Relaxed structures: C2/m ZnV2O6(001) on R-3c Al2O3(01-12)

3 cells of ZnV2O6(001) on 2 of Al2O3(01-12), with [1-30] along [20-2-1]; the film is strained by +3.1% and −2.5% in the plane and +0.6% along its normal. The learned potential PET-MAD placed the film on the substrate, for up to three pairs of terminations. DFT then relaxed up to 6 Å on each side of the interface, with the rest of the substrate held and the rest of the film rigid, and the same atoms of each slab alone.

The interface (40 Al, 132 O, 24 V and 12 Zn atoms), relaxed in r2SCAN+rVV10:
208
Lattice="4.7491 5.1145 0 -4.7491 5.1145 0 0 0 56" pbc="T T F"
O -0.766 3.574 7.277
O -1.608 6.132 7.275
O 3.141 6.132 7.275
O -0.766 8.689 7.277
Al -2.239 2.68 7.684
Al -0.135 5.237 7.684
Al 4.614 5.237 7.684
Al -2.239 7.795 7.684
O 0.93 1.597 8.19
O -3.304 4.154 8.19
O 1.445 4.154 8.19
O 0.93 6.712 8.19
Al 0.019 3.032 8.965
Al -2.392 5.589 8.965
Al 2.357 5.589 8.965
Al 0.019 8.146 8.965
O -1.639 2.291 9.414
O -0.735 4.849 9.415
O 4.014 4.849 9.415
O -1.639 7.406 9.414
O 0.736 3.118 10.691
O -3.111 5.676 10.691
O 1.638 5.676 10.691
O 0.736 8.232 10.691
Al -0.001 4.905 11.078
Al -2.373 7.463 11.077
Al 2.376 7.462 11.077
Al -0.001 10.02 11.078
O -0.92 1.233 11.785
O -1.454 3.791 11.785
O 3.295 3.791 11.785
O -0.92 6.348 11.785
Al 0 2.676 12.493
Al -2.375 5.233 12.493
Al 2.375 5.233 12.493
Al 0 7.79 12.493
O 1.647 1.909 12.848
O -4.022 4.466 12.848
O 0.727 4.466 12.848
O 1.647 7.023 12.848
O -0.727 2.763 14.193
O -1.647 5.32 14.193
O 3.102 5.32 14.193
O -0.727 7.878 14.193
Al 0 4.553 14.548
Al -2.374 7.11 14.548
Al 2.374 7.11 14.548
Al 0 9.668 14.548
O 1.454 3.438 15.256
O -3.829 5.995 15.256
O 0.92 5.995 15.256
O 1.454 8.553 15.256
Al 0 2.323 15.964
Al -2.374 4.881 15.964
Al 2.374 4.881 15.964
Al 0 7.438 15.964
O -0.727 4.114 16.32
O -1.647 6.671 16.32
O 3.102 6.671 16.32
O -0.727 9.228 16.32
O 0.727 2.411 17.665
O -3.102 4.968 17.665
O 1.647 4.968 17.665
O 0.727 7.525 17.665
Al 0 4.201 18.02
Al -2.374 6.758 18.02
Al 2.374 6.758 18.02
Al 0 9.315 18.02
O -1.457 3.085 18.729
O -0.923 5.638 18.733
O 3.83 5.648 18.718
O -1.452 8.195 18.725
Al -0.012 1.974 19.433
Al -2.375 4.516 19.448
Al 2.382 4.533 19.431
Al 0.004 7.08 19.449
O 0.737 3.761 19.784
O -3.12 6.308 19.789
O 1.648 6.319 19.818
O 0.726 8.872 19.82
O -0.71 2.091 21.145
O 3.106 4.601 21.092
O -0.747 7.119 21.132
O -1.641 4.61 21.161
Al 0.035 3.84 21.473
Al -2.41 6.418 21.457
Al 2.398 6.383 21.545
Al -0.014 8.978 21.534
O 1.461 2.714 22.247
O -3.763 5.299 22.277
O 0.884 5.26 22.27
O 1.468 7.842 22.257
Al -2.374 4.193 22.93
Al -0.062 6.822 22.899
Al -0.044 1.613 22.957
Al 2.488 4.209 22.971
O 3.141 5.921 23.176
O -0.734 8.466 23.199
O -0.756 3.377 23.383
O -1.429 5.707 23.505
O 1.596 4.044 24.574
V 0.039 4.608 24.589
O 0.641 6.447 24.614
O 0.598 1.554 24.656
O -3.126 4.032 24.863
V -3.446 5.65 25.718
V 1.361 7.571 25.71
O -0.37 4.405 26.18
O 2.837 7.078 26.222
O -2.122 6.41 26.334
O 0.183 0.275 27.015
O 0.315 7.587 27.03
Zn -0.871 5.718 27.641
Zn -0.829 1.851 27.769
Zn -0.801 9.024 27.872
O -2.142 4.093 28.383
O 2.645 5.477 28.463
O -2.058 7.619 28.536
O 0.158 2.312 29.333
O 0.148 5.711 29.324
O 0.186 9.126 29.567
V -2.915 4.03 29.839
V 1.758 2.344 29.885
V 1.739 5.685 29.854
O -2.708 5.746 30.446
O 2.071 7.395 30.377
O 1.916 4.023 30.558
O -1.244 4.005 31.164
O 3.505 5.71 31.164
O -1.244 7.415 31.164
V -0.999 2.303 31.754
V -0.999 5.713 31.754
V -0.999 9.123 31.754
O 0.626 2.35 32.17
O 0.626 5.76 32.17
O 0.626 9.17 32.17
O -1.848 2.257 33.197
O 2.901 3.962 33.197
O -1.848 5.666 33.197
Zn 1.68 2.302 33.846
Zn -3.069 4.007 33.846
Zn 1.68 5.712 33.846
O 0.453 0.658 34.495
O 0.453 4.068 34.495
O 0.453 7.477 34.495
O -2.021 3.969 35.528
O 2.728 5.673 35.528
O -2.021 7.378 35.528
V -0.393 0.608 35.938
V -0.393 4.018 35.938
V -0.393 7.427 35.938
O -0.148 2.314 36.527
O -0.148 5.724 36.527
O -0.148 9.134 36.527
O 1.363 4.005 37.197
O -3.386 5.71 37.197
O 1.363 7.415 37.197
V 1.608 2.303 37.786
V -3.141 4.008 37.786
V 1.608 5.713 37.786
O -1.516 4.055 38.202
O 3.233 5.76 38.202
O -1.516 7.465 38.202
O 0.759 2.257 39.23
O 0.759 5.666 39.23
O 0.759 9.076 39.23
Zn -0.462 0.598 39.878
Zn -0.462 4.007 39.878
Zn -0.462 7.417 39.878
O -1.689 2.363 40.527
O 3.06 4.068 40.527
O -1.689 5.773 40.527
O 0.587 3.969 41.56
O -4.162 5.673 41.56
O 0.587 7.378 41.56
V 2.214 4.018 41.971
V -2.535 5.723 41.971
V 2.214 7.427 41.971
O -2.29 4.019 42.559
O 2.459 5.724 42.559
O -2.29 7.429 42.559
O -0.779 2.3 43.229
O -0.779 5.71 43.229
O -0.779 9.12 43.229
V -0.541 0.596 43.831
V -0.541 4.005 43.831
V -0.541 7.415 43.831
O 1.077 4.011 44.273
O -3.672 5.716 44.273
O 1.077 7.421 44.273
O -1.414 4.005 45.242
O 3.335 5.71 45.242
O -1.414 7.415 45.242
Zn 2.123 4.008 45.942
Zn -2.626 5.713 45.942
Zn 2.123 7.418 45.942
O 1.045 2.305 46.712
O -3.704 4.01 46.712
O 1.045 5.714 46.712
O -1.485 2.304 47.546
O 3.264 4.009 47.546
O -1.485 5.714 47.546
V 0.063 2.304 48.068
V 0.063 5.713 48.068
V 0.063 9.123 48.068
O 0.293 0.598 48.752
O 0.293 4.008 48.752
O 0.293 7.418 48.752

The strained slab of C2/m ZnV2O6(001) alone (72 O, 24 V and 12 Zn atoms), relaxed in r2SCAN+rVV10:
108
Lattice="4.7491 5.1145 0 -4.7491 5.1145 0 0 0 38.4" pbc="T T F"
O 0.919 2.255 7.318
O 0.919 5.665 7.318
O 0.919 9.075 7.318
V 1.162 3.96 7.994
V -3.587 5.665 7.993
V 1.162 7.37 7.993
O -2.033 2.255 8.501
O 2.716 3.96 8.501
O -2.032 5.665 8.501
O 0.198 0.55 9.361
O 0.198 3.96 9.361
O 0.198 7.369 9.361
Zn -0.909 2.255 10.12
Zn -0.909 5.665 10.12
Zn -0.909 9.075 10.12
O -2.104 3.961 10.81
O 2.645 5.666 10.81
O -2.104 7.371 10.81
O 0.146 2.253 11.784
O 0.146 5.662 11.784
O 0.146 9.072 11.784
V 1.764 2.256 12.223
V -2.985 3.961 12.223
V 1.764 5.666 12.223
O 2.007 3.961 12.819
O -2.742 5.665 12.819
O 2.007 7.37 12.819
O -1.229 3.952 13.504
O 3.52 5.657 13.504
O -1.229 7.362 13.504
V -0.985 2.25 14.094
V -0.985 5.66 14.094
V -0.985 9.07 14.094
O 0.641 2.298 14.51
O 0.641 5.707 14.51
O 0.641 9.117 14.51
O -1.834 2.204 15.537
O 2.916 3.909 15.537
O -1.834 5.614 15.537
Zn 1.694 2.249 16.186
Zn -3.055 3.954 16.186
Zn 1.694 5.659 16.186
O 0.467 0.605 16.835
O 0.467 4.015 16.835
O 0.467 7.425 16.835
O -2.006 3.916 17.867
O 2.743 5.621 17.867
O -2.006 7.325 17.867
V -0.378 0.555 18.278
V -0.378 3.965 18.278
V -0.378 7.375 18.278
O -0.134 2.262 18.867
O -0.134 5.671 18.867
O -0.134 9.081 18.867
O 1.378 3.952 19.537
O -3.371 5.657 19.537
O 1.378 7.362 19.537
V 1.622 2.25 20.126
V -3.127 3.955 20.126
V 1.622 5.66 20.126
O -1.501 4.003 20.542
O 3.248 5.707 20.542
O -1.501 7.412 20.542
O 0.774 2.204 21.569
O 0.773 5.614 21.569
O 0.773 9.023 21.569
Zn -0.448 0.545 22.218
Zn -0.448 3.954 22.218
Zn -0.448 7.364 22.218
O -1.675 2.31 22.867
O 3.074 4.015 22.867
O -1.675 5.72 22.867
O 0.601 3.916 23.9
O -4.148 5.621 23.9
O 0.601 7.325 23.9
V 2.229 3.965 24.311
V -2.52 5.67 24.311
V 2.229 7.375 24.311
O -2.276 3.966 24.899
O 2.473 5.671 24.899
O -2.276 7.376 24.899
O -0.764 2.247 25.569
O -0.764 5.657 25.569
O -0.764 9.067 25.569
V -0.527 3.952 26.171
V 4.223 5.657 26.171
V -0.527 7.362 26.171
O 1.092 3.958 26.613
O -3.657 5.663 26.613
O 1.092 7.368 26.613
O -1.4 3.953 27.582
O 3.349 5.658 27.582
O -1.4 7.362 27.582
Zn 2.137 3.955 28.282
Zn -2.612 5.66 28.282
Zn 2.137 7.365 28.282
O 1.06 2.252 29.052
O 1.059 5.662 29.052
O 1.059 9.071 29.052
O -1.471 2.251 29.886
O 3.279 3.956 29.886
O -1.471 5.661 29.886
V 0.077 2.251 30.408
V 0.077 5.661 30.408
V 0.077 9.07 30.408
O 0.308 0.545 31.092
O 0.308 3.955 31.092
O 0.308 7.365 31.092
